Relaxed structures: P63/mcm Hf5Al3N(0001) on Fm-3m Au(111)

1 cell of Hf5Al3N(0001) on 7 of Au(111), with [11-20] along [2-31]; the film is strained by −4.2% and −4.2% in the plane and +3.3% along its normal. The learned potential PET-MAD placed the film on the substrate, for up to three pairs of terminations. DFT then relaxed up to 6 Å on each side of the interface, with the rest of the substrate held and the rest of the film rigid, and the same atoms of each slab alone.

The interface (15 Al, 35 Au, 25 Hf and 5 N atoms), relaxed in r2SCAN+rVV10:
80
Lattice="-1.4537 7.5535 0 -5.8147 -5.0357 0 0 0 38.4" pbc="T T F"
Au -5.813 -3.36 6.758
Au -4.359 -0.842 6.758
Au -1.452 -0.842 6.758
Au -5.813 1.676 6.758
Au -2.906 1.676 6.758
Au -4.359 4.194 6.758
Au -1.452 4.194 6.758
Au -4.361 -2.522 9.186
Au -5.814 -0.004 9.186
Au -2.907 -0.004 9.186
Au -4.361 2.514 9.186
Au -1.454 2.514 9.186
Au -2.907 5.032 9.186
Au -1.453 7.55 9.186
Au -5.815 -1.679 11.557
Au -2.907 -1.679 11.557
Au -4.361 0.839 11.557
Au -1.454 0.839 11.557
Au -5.815 3.357 11.557
Au -2.907 3.357 11.557
Au -1.454 5.875 11.557
Au -5.801 -0.042 13.797
Au -4.423 4.312 13.785
Au -2.923 -0.283 13.851
Au -1.597 2.586 13.895
Au -5.436 -4.703 14.039
Au -4.113 1.894 15.005
Au -2.372 5.683 15.003
Au -5.069 -2.249 15.378
Au -1.737 0.685 16.173
Au -5.871 0.4 16.567
Au -4.057 4.178 16.589
Au -6.485 3.085 17.303
Au -1.479 3.195 17.305
Au -3.668 -0.991 17.446
Hf -3.829 1.753 17.935
Hf -2.426 6.003 17.934
N -5.303 -2.404 18.77
Al -6.157 2.027 19.613
Al -2.485 3.664 19.618
Hf -3.63 -2.983 19.79
Hf -5.628 -0.673 19.794
Al -2.894 -0.324 19.807
Hf -0.806 1.481 19.842
Hf -3.881 1.848 21.056
Hf -2.34 5.942 21.056
N -5.301 -2.409 21.299
Al -1.856 0.575 22.518
Hf -4.964 -4.137 22.631
Hf -3.965 -1.252 22.618
Al -5.877 0.663 22.59
Hf -1.149 3.208 22.628
Al -3.797 4.137 22.589
N -5.293 -2.401 24.033
Hf -3.839 1.797 24.033
Hf -2.385 5.993 24.033
Hf -3.643 -2.97 25.488
Hf -5.624 -0.688 25.488
Al -2.924 -0.351 25.487
Hf -0.797 1.49 25.489
Al -6.153 2.077 25.487
Al -2.436 3.661 25.486
N -5.292 -2.402 26.907
Hf -3.838 1.796 26.983
Hf -2.39 5.991 26.982
Hf -4.958 -4.136 28.315
Hf -3.959 -1.247 28.316
Hf -1.143 3.209 28.312
Al -1.856 0.575 28.467
Al -5.888 0.683 28.453
Al -3.771 4.123 28.464
N -5.292 -2.402 29.732
Hf -3.854 1.794 30.071
Hf -2.375 5.991 30.073
Hf -3.637 -2.977 31.014
Hf -5.624 -0.684 31.015
Hf -0.8 1.484 31.015
Al -2.925 -0.353 31.585
Al -6.154 2.075 31.631
Al -2.434 3.65 31.591

The strained slab of P63/mcm Hf5Al3N(0001) alone (15 Al, 25 Hf and 5 N atoms), relaxed in r2SCAN+rVV10:
45
Lattice="-1.4537 7.5535 0 -5.8147 -5.0357 0 0 0 26.88" pbc="T T F"
Hf -3.583 2.209 6.679
Hf -2.504 5.473 6.674
N -5.349 -2.429 7.252
Al -6.144 1.948 7.641
Al -2.871 -0.323 7.79
Hf -3.604 -3.029 8.201
Hf -5.641 -0.751 8.362
Hf -0.786 1.494 8.379
Al -2.454 3.645 8.665
Hf -3.953 1.584 9.533
Hf -2.252 6.184 9.535
N -5.244 -2.424 9.839
Al -3.738 4.114 10.98
Al -1.844 0.604 11.133
Hf -4.944 -4.131 11.179
Hf -3.944 -1.262 11.156
Al -5.887 0.641 11.199
Hf -1.125 3.203 11.226
N -5.288 -2.398 12.57
Hf -3.834 1.8 12.57
Hf -2.38 5.996 12.57
Hf -3.637 -2.967 14.025
Hf -5.618 -0.685 14.025
Al -2.919 -0.348 14.024
Hf -0.791 1.493 14.026
Al -6.148 2.08 14.024
Al -2.43 3.664 14.023
N -5.286 -2.399 15.444
Hf -3.832 1.799 15.52
Hf -2.384 5.994 15.519
Hf -1.137 3.212 16.85
Hf -4.953 -4.132 16.852
Hf -3.954 -1.244 16.853
Al -1.85 0.578 17.005
Al -5.882 0.686 16.99
Al -3.765 4.126 17.001
N -5.286 -2.399 18.269
Hf -3.849 1.798 18.608
Hf -2.369 5.994 18.611
Hf -3.631 -2.974 19.551
Hf -5.619 -0.681 19.552
Hf -0.794 1.487 19.552
Al -2.919 -0.35 20.122
Al -2.429 3.653 20.129
Al -6.148 2.078 20.168

The interface (15 Al, 35 Au, 25 Hf and 5 N atoms), relaxed in r2SCAN+rVV10:
80
Lattice="-1.4537 7.5535 0 -5.8147 -5.0357 0 0 0 38.4" pbc="T T F"
Au -5.813 -3.36 6.759
Au -4.359 -0.842 6.759
Au -1.452 -0.842 6.759
Au -5.813 1.676 6.759
Au -2.906 1.676 6.759
Au -4.359 4.194 6.759
Au -1.452 4.194 6.759
Au -4.361 -2.522 9.187
Au -5.814 -0.004 9.187
Au -2.907 -0.004 9.187
Au -4.361 2.514 9.187
Au -1.454 2.514 9.187
Au -2.907 5.032 9.187
Au -1.453 7.55 9.187
Au -5.815 -1.679 11.558
Au -2.907 -1.679 11.558
Au -4.361 0.839 11.558
Au -1.454 0.839 11.558
Au -5.815 3.357 11.558
Au -2.907 3.357 11.558
Au -1.454 5.875 11.558
Au -4.353 -0.84 13.893
Au -2.892 1.677 13.895
Au -4.36 4.188 13.892
Au -1.446 4.204 13.892
Au -5.803 -3.385 13.985
Au -1.423 -0.818 13.974
Au -5.835 1.689 13.982
Au -4.342 -2.509 16.298
Au -5.786 -0.021 16.292
Au -2.908 -0.007 16.297
Au -4.326 2.488 16.276
Au -1.438 2.556 16.281
Au -2.933 5.025 16.265
Au -7.257 2.509 17.096
Al -1.968 1.197 18.37
Al -5.221 3.618 18.371
Al -1.496 5.219 18.357
Hf -5.701 -2.015 18.749
Hf -2.665 -1.44 18.748
Hf -4.681 0.903 18.748
Hf -2.894 3.349 19.773
Hf -7.257 2.501 19.919
N -4.349 -0.851 19.951
Al -4.92 2.219 21.342
Al -0.907 2.154 21.343
Hf -4.022 -2.606 21.447
Hf -6.032 -0.259 21.446
Hf -2.995 0.309 21.445
Al -2.859 5.662 21.351
N -4.351 -0.852 22.82
Hf -7.256 2.508 22.791
Hf -2.895 3.343 22.79
Hf -5.668 -1.997 24.262
Hf -2.7 -1.421 24.26
Hf -4.681 0.861 24.261
Al -1.981 1.198 24.259
Al -5.21 3.626 24.26
Al -1.493 5.21 24.259
N -4.349 -0.853 25.714
Hf -7.257 2.505 25.714
Hf -2.896 3.344 25.713
Hf -4.016 -2.584 27.126
Hf -6.011 -0.277 27.127
Hf -3.018 0.301 27.127
Al -0.899 2.135 27.187
Al -4.94 2.22 27.188
Al -2.843 5.677 27.188
N -4.349 -0.852 28.465
Hf -7.255 2.506 28.668
Hf -2.895 3.341 28.669
Hf -5.658 -1.99 30.016
Hf -2.705 -1.422 30.016
Hf -4.674 0.851 30.025
Al -1.945 1.224 30.103
Al -5.198 3.582 30.103
Al -1.528 5.22 30.094
N -4.346 -0.852 31.067
Hf -7.255 2.503 31.569
Hf -2.889 3.345 31.57

The strained slab of P63/mcm Hf5Al3N(0001) alone (15 Al, 25 Hf and 5 N atoms), relaxed in r2SCAN+rVV10:
45
Lattice="-1.4537 7.5535 0 -5.8147 -5.0357 0 0 0 26.88" pbc="T T F"
Al -1.98 1.193 6.908
Al -5.209 3.63 6.902
Al -1.479 5.202 6.896
Hf -5.673 -2.01 7.493
Hf -2.682 -1.43 7.489
Hf -4.673 0.875 7.495
Hf -7.251 2.497 8.403
Hf -2.891 3.347 8.403
N -4.344 -0.855 8.707
Al -0.908 2.121 9.99
Al -4.938 2.232 9.997
Al -2.831 5.67 9.998
Hf -4.01 -2.599 10.175
Hf -6.023 -0.274 10.172
Hf -3.005 0.307 10.175
N -4.348 -0.856 11.537
Hf -7.253 2.504 11.466
Hf -2.89 3.341 11.466
Hf -5.665 -1.999 12.956
Hf -2.696 -1.424 12.954
Hf -4.677 0.858 12.954
Al -1.978 1.195 12.953
Al -5.207 3.623 12.953
Al -1.489 5.207 12.952
N -4.345 -0.856 14.408
Hf -7.253 2.503 14.408
Hf -2.893 3.341 14.407
Hf -4.012 -2.587 15.82
Hf -6.008 -0.28 15.821
Hf -3.014 0.298 15.82
Al -0.895 2.132 15.881
Al -4.936 2.217 15.882
Al -2.84 5.674 15.882
N -4.345 -0.855 17.159
Hf -7.251 2.503 17.362
Hf -2.891 3.338 17.363
Hf -5.654 -1.993 18.71
Hf -2.702 -1.425 18.71
Hf -4.671 0.848 18.719
Al -1.942 1.221 18.797
Al -5.195 3.579 18.797
Al -1.525 5.218 18.788
N -4.342 -0.855 19.761
Hf -7.252 2.5 20.263
Hf -2.885 3.342 20.264
